Relaxed surfaces of AlCuPt2 (P4/mmm)

Miller indices refer to the conventional cell with roughly a = 2.8 Å, c = 7.0 Å. A slab's termination, or an adsorbate's site, needn't be the most stable one. Unless it was free, the lattice is the bulk crystal's, which may come from another functional.

A (102) slab (7 Al, 7 Cu and 14 Pt atoms), relaxed in r2SCAN:
28
Lattice="2.8476 0 0 0 8.8782 0 0 0 27.4051" pbc="T T F"
Cu 0 2.78 7.091
Al 0 7.313 7.134
Pt 1.424 5.15 7.184
Pt 1.424 0.532 7.261
Pt 1.424 3.089 9.32
Al 0 5.287 9.27
Cu 0 0.833 9.384
Pt 1.424 7.446 9.378
Pt 1.424 5.535 11.449
Al 0 3.375 11.453
Pt 1.424 1.211 11.576
Cu 0 7.812 11.587
Pt 1.424 3.734 13.611
Al 0 1.572 13.703
Cu 0 6.011 13.703
Pt 1.424 8.287 13.794
Pt 1.424 1.932 15.829
Cu 0 4.21 15.818
Pt 1.424 6.487 15.956
Al 0 8.647 15.952
Cu 0 2.31 18.021
Pt 1.424 4.575 18.027
Pt 1.424 0.054 18.085
Al 0 6.735 18.135
Pt 1.424 2.611 20.145
Pt 1.424 6.871 20.222
Cu 0 0.363 20.314
Al 0 4.709 20.271

A (001) slab (2 Al, 2 Cu and 4 Pt atoms), relaxed in r2SCAN with the first 4 atoms held:
8
Lattice="2.8476 0 0 0 2.8476 0 0 0 26.0781" pbc="T T F"
Al 0 0 10.515
Pt 1.424 1.424 12.157
Cu 0 0 13.921
Pt 1.424 1.424 15.684
Cu 0 0 7.185
Pt 1.424 1.424 8.865
Al 0 0 17.375
Pt 1.424 1.424 18.933

A (103) slab (14 Al, 14 Cu and 28 Pt atoms), relaxed in r2SCAN:
56
Lattice="2.8476 0 0 0 21.8509 0 0 0 26.6461" pbc="T T F"
Cu 0 2.803 7.267
Pt 1.424 4.941 7.593
Pt 1.424 15.739 7.616
Al 0 6.978 8.092
Al 0 17.746 8.075
Cu 0 0.016 8.742
Pt 1.424 19.711 8.665
Pt 1.424 8.889 8.806
Cu 0 11.035 8.824
Pt 1.424 13.185 9.229
Pt 1.424 2.146 9.323
Al 0 4.343 9.62
Al 0 15.317 9.648
Pt 1.424 6.415 10.275
Pt 1.424 17.386 10.341
Cu 0 19.545 10.809
Cu 0 8.552 10.94
Pt 1.424 10.798 11.138
Pt 1.424 21.742 11.129
Al 0 12.949 11.315
Al 0 2.019 11.467
Pt 1.424 4.124 11.813
Pt 1.424 15.066 11.841
Cu 0 6.353 12.531
Cu 0 17.25 12.571
Pt 1.424 19.51 13.019
Pt 1.424 8.598 13.148
Al 0 10.718 13.323
Al 0 21.644 13.323
Pt 1.424 12.838 13.498
Pt 1.424 1.926 13.627
Cu 0 4.186 14.075
Cu 0 15.083 14.115
Pt 1.424 6.37 14.805
Pt 1.424 17.312 14.833
Al 0 19.418 15.179
Al 0 8.488 15.331
Pt 1.424 10.638 15.508
Pt 1.424 21.546 15.517
Cu 0 12.884 15.706
Cu 0 1.892 15.837
Pt 1.424 4.05 16.305
Pt 1.424 15.021 16.372
Al 0 6.12 16.998
Al 0 17.093 17.026
Pt 1.424 19.291 17.323
Pt 1.424 8.251 17.417
Cu 0 10.402 17.822
Pt 1.424 12.547 17.84
Cu 0 21.421 17.904
Pt 1.424 1.726 17.981
Al 0 3.69 18.571
Al 0 14.458 18.554
Pt 1.424 5.697 19.03
Pt 1.424 16.495 19.053
Cu 0 18.633 19.379

A (101) slab (12 Al, 12 Cu and 24 Pt atoms), relaxed in r2SCAN:
48
Lattice="2.8476 0 0 0 14.7643 0 0 0 29.9832" pbc="T T F"
Cu 0 3.006 7.364
Pt 1.424 0.934 7.87
Pt 1.424 8.391 7.879
Al 0 6.442 8.329
Al 0 13.691 8.32
Pt 1.424 4.458 8.961
Pt 1.424 11.711 9.018
Cu 0 2.112 9.749
Cu 0 9.544 9.702
Pt 1.424 7.298 10.449
Pt 1.424 14.618 10.417
Al 0 5.219 11.006
Al 0 12.543 10.98
Pt 1.424 3.171 11.71
Pt 1.424 10.488 11.733
Cu 0 0.967 12.355
Cu 0 8.335 12.42
Pt 1.424 6.142 13.008
Pt 1.424 13.513 12.975
Al 0 4.094 13.673
Al 0 11.465 13.657
Pt 1.424 2.032 14.353
Pt 1.424 9.415 14.392
Cu 0 7.23 15.015
Cu 0 14.61 14.968
Pt 1.424 5.044 15.63
Pt 1.424 12.425 15.592
Al 0 2.982 16.31
Al 0 10.375 16.327
Pt 1.424 0.933 16.975
Pt 1.424 8.327 17.008
Cu 0 6.108 17.628
Cu 0 13.505 17.563
Pt 1.424 11.352 18.25
Pt 1.424 3.904 18.273
Al 0 1.856 18.977
Al 0 9.297 19.003
Pt 1.424 14.541 19.535
Pt 1.424 7.222 19.567
Cu 0 4.963 20.235
Cu 0 12.296 20.281
Pt 1.424 2.618 21.022
Pt 1.424 10.129 20.965
Al 0 0.633 21.654
Al 0 8.149 21.663
Pt 1.424 6.141 22.113
Pt 1.424 13.449 22.104
Cu 0 4.07 22.619
